Relaxed structures: Fm-3m Ag(100) on I-43m Ca4Al6O13(100)

10 cells of Ag(100) on 1 of Ca4Al6O13(100), with [021] along [001]; the film is strained by −3.8% and −3.8% in the plane and +4.9% along its normal. The learned potential PET-MAD placed the film on the substrate, for up to three pairs of terminations. DFT then relaxed up to 6 Å on each side of the interface, with the rest of the substrate held and the rest of the film rigid, and the same atoms of each slab alone.

The interface (Ag60Al30Ca20O65), relaxed in r2SCAN+rVV10:
175
Lattice="8.7841 0 0 0 8.7841 0 0 0 48" pbc="T T F"
O 0.798 2.04 6.689
Ca 3.032 1.887 6.765
Al 0.293 3.564 7.259
O 1.289 4.854 7.691
O 4.991 1.2 7.785
O 7.483 3.464 7.848
Ca 7.353 1.173 7.888
O 5.714 5.687 8.347
O 3.197 3.094 8.513
Al 2.229 4.425 9.094
Al 6.621 4.373 9.068
Al 4.478 2.107 9.205
Al 4.611 6.43 9.361
O 8.444 0.33 9.536
O 5.654 3.172 9.945
O 3.149 5.717 9.862
O 7.582 5.138 10.326
O 3.624 1.178 10.426
O 1.282 3.696 10.39
O 5.221 7.58 10.449
Ca 1.317 1.418 10.535
Ca 7.533 7.421 10.555
Al 0.001 4.402 11.349
Al 4.389 8.777 11.44
Ca 5.776 3.036 12.208
Ca 2.992 5.713 12.212
O 8.02 3.184 12.349
O 0.766 5.644 12.326
O 5.582 0.815 12.411
O 3.183 7.943 12.395
O 1.229 1.229 12.797
O 7.555 7.555 12.797
Al 2.196 0 13.584
Al 6.588 0 13.584
Al 0 2.196 13.584
O 4.392 4.392 13.584
Al 0 6.588 13.584
O 7.555 1.229 14.371
O 1.229 7.555 14.371
O 3.163 0.787 14.813
O 0.787 3.163 14.813
O 7.997 5.621 14.813
O 5.621 7.997 14.813
Ca 3.043 3.043 14.933
Ca 5.742 5.742 14.933
Al 4.392 0 15.78
Al 0 4.392 15.78
Ca 7.434 1.349 16.626
Ca 1.349 7.434 16.626
O 5.179 1.229 16.747
O 7.555 3.605 16.747
O 1.229 5.179 16.747
O 3.605 7.555 16.747
O 3.163 3.163 17.189
O 5.621 5.621 17.189
O 0 0 17.976
Al 4.392 2.196 17.976
Al 2.196 4.392 17.976
Al 6.588 4.392 17.976
Al 4.392 6.588 17.976
O 5.621 3.163 18.763
O 3.163 5.621 18.763
O 3.605 1.229 19.205
O 1.229 3.605 19.205
O 7.555 5.179 19.205
O 5.179 7.555 19.205
Ca 1.349 1.349 19.325
Ca 7.434 7.434 19.325
Al 4.392 0 20.172
Al 0 4.392 20.172
Ca 5.742 3.043 21.018
Ca 3.043 5.742 21.018
O 5.621 0.787 21.139
O 7.997 3.163 21.139
O 0.787 5.621 21.139
O 3.163 7.997 21.139
O 1.229 1.229 21.581
O 7.555 7.555 21.581
Al 2.196 0 22.368
Al 6.588 0 22.368
Al 0 2.196 22.368
O 4.392 4.392 22.368
Al 0 6.588 22.368
O 7.555 1.229 23.155
O 1.229 7.555 23.155
O 5.574 7.887 23.532
O 3.189 0.788 23.606
O 0.71 3.117 23.677
Ca 3.009 3.052 23.732
O 8.035 5.711 23.655
Ca 5.791 5.647 23.909
Al 4.378 8.674 24.546
Al 8.782 4.439 24.583
Ca 7.453 1.63 25.286
O 7.37 3.882 25.438
Ca 1.092 7.376 25.382
O 1.325 5.107 25.489
O 3.48 7.502 25.543
O 5.268 0.949 25.615
O 3.401 3.213 25.967
O 5.546 5.697 26.331
O 8.617 0.134 26.521
Al 4.421 2.014 26.785
Al 2.226 4.289 26.765
Al 4.076 6.449 26.757
Al 6.507 4.322 26.927
O 5.883 2.747 27.388
O 1.21 3.244 27.673
O 2.944 5.608 27.691
Ca 6.761 0.469 27.938
Ca 1.412 0.999 27.944
O 3.682 0.953 27.95
O 7.535 4.746 28.265
Al 8.621 3.485 28.694
O 8.197 1.802 28.912
Ag 4.282 0.81 30.237
Ag 2.805 6.067 30.299
Ag 6.264 4.437 30.524
Ag 5.365 7.077 30.524
Ag 3.632 3.449 30.605
Ag 0.205 5.227 30.733
Ag 7.972 7.805 30.699
Ag 6.962 1.677 30.789
Ag 1.78 8.587 30.795
Ag 1.026 2.53 30.881
Ag 4.499 5.213 32.645
Ag 5.322 2.593 32.741
Ag 3.606 7.777 32.716
Ag 2.768 1.617 32.791
Ag 7.966 3.477 32.8
Ag 1.903 4.312 32.8
Ag 7.089 6.103 32.787
Ag 0.963 6.917 32.847
Ag 6.159 8.729 32.762
Ag 0.05 0.782 32.863
Ag 4.468 0.79 34.939
Ag 7.087 1.695 34.944
Ag 0.973 2.552 34.942
Ag 3.613 3.429 34.93
Ag 6.212 4.329 34.934
Ag 2.739 6.053 34.922
Ag 5.34 6.952 34.921
Ag 0.084 5.179 34.955
Ag 7.964 7.825 34.958
Ag 1.841 8.686 34.962
Ag 0.079 0.796 37.113
Ag 2.714 1.674 37.113
Ag 5.35 2.553 37.113
Ag 7.985 3.431 37.113
Ag 1.836 4.309 37.113
Ag 4.471 5.188 37.113
Ag 7.106 6.066 37.113
Ag 0.958 6.945 37.113
Ag 3.593 7.823 37.113
Ag 6.228 8.701 37.113
Ag 4.463 0.789 39.258
Ag 7.098 1.667 39.258
Ag 0.949 2.546 39.258
Ag 3.585 3.424 39.258
Ag 6.22 4.302 39.258
Ag 0.071 5.181 39.258
Ag 2.706 6.059 39.258
Ag 5.341 6.938 39.258
Ag 7.977 7.816 39.258
Ag 1.828 8.694 39.258
Ag 0.07 0.789 41.377
Ag 2.705 1.668 41.377
Ag 5.34 2.546 41.377
Ag 7.975 3.425 41.377
Ag 1.827 4.303 41.377
Ag 4.462 5.181 41.377
Ag 7.097 6.06 41.377
Ag 0.948 6.938 41.377
Ag 3.583 7.817 41.377
Ag 6.219 8.695 41.377

The strained slab of Fm-3m Ag(100) alone (Ag60), relaxed in r2SCAN+rVV10:
60
Lattice="8.7841 0 0 0 8.7841 0 0 0 24" pbc="T T F"
Ag 4.471 0.788 6.634
Ag 7.106 1.666 6.634
Ag 0.958 2.545 6.634
Ag 3.593 3.423 6.634
Ag 6.228 4.302 6.634
Ag 0.079 5.18 6.634
Ag 2.714 6.058 6.634
Ag 5.35 6.937 6.634
Ag 7.985 7.815 6.634
Ag 1.836 8.694 6.634
Ag 0.08 0.788 8.747
Ag 2.715 1.666 8.747
Ag 5.35 2.545 8.747
Ag 7.986 3.423 8.747
Ag 1.837 4.302 8.747
Ag 4.472 5.18 8.747
Ag 7.107 6.058 8.747
Ag 0.958 6.937 8.747
Ag 3.594 7.815 8.747
Ag 6.229 8.694 8.747
Ag 4.473 0.788 10.902
Ag 7.109 1.667 10.902
Ag 0.96 2.545 10.902
Ag 3.595 3.424 10.902
Ag 6.23 4.302 10.902
Ag 0.081 5.18 10.902
Ag 2.716 6.059 10.902
Ag 5.352 6.937 10.902
Ag 7.987 7.816 10.902
Ag 1.838 8.694 10.902
Ag 0.083 0.789 13.071
Ag 2.719 1.668 13.071
Ag 5.354 2.546 13.071
Ag 7.989 3.424 13.071
Ag 1.84 4.303 13.071
Ag 4.475 5.181 13.071
Ag 7.111 6.06 13.071
Ag 0.962 6.938 13.071
Ag 3.597 7.816 13.071
Ag 6.232 8.695 13.071
Ag 4.467 0.782 15.216
Ag 7.102 1.661 15.216
Ag 0.954 2.539 15.216
Ag 3.589 3.417 15.216
Ag 6.224 4.296 15.216
Ag 0.075 5.174 15.216
Ag 2.71 6.053 15.216
Ag 5.346 6.931 15.216
Ag 7.981 7.809 15.216
Ag 1.832 8.688 15.216
Ag 0.074 0.783 17.335
Ag 2.709 1.661 17.335
Ag 5.344 2.54 17.335
Ag 7.98 3.418 17.335
Ag 1.831 4.297 17.335
Ag 4.466 5.175 17.335
Ag 7.101 6.053 17.335
Ag 0.952 6.932 17.335
Ag 3.588 7.81 17.335
Ag 6.223 8.688 17.335
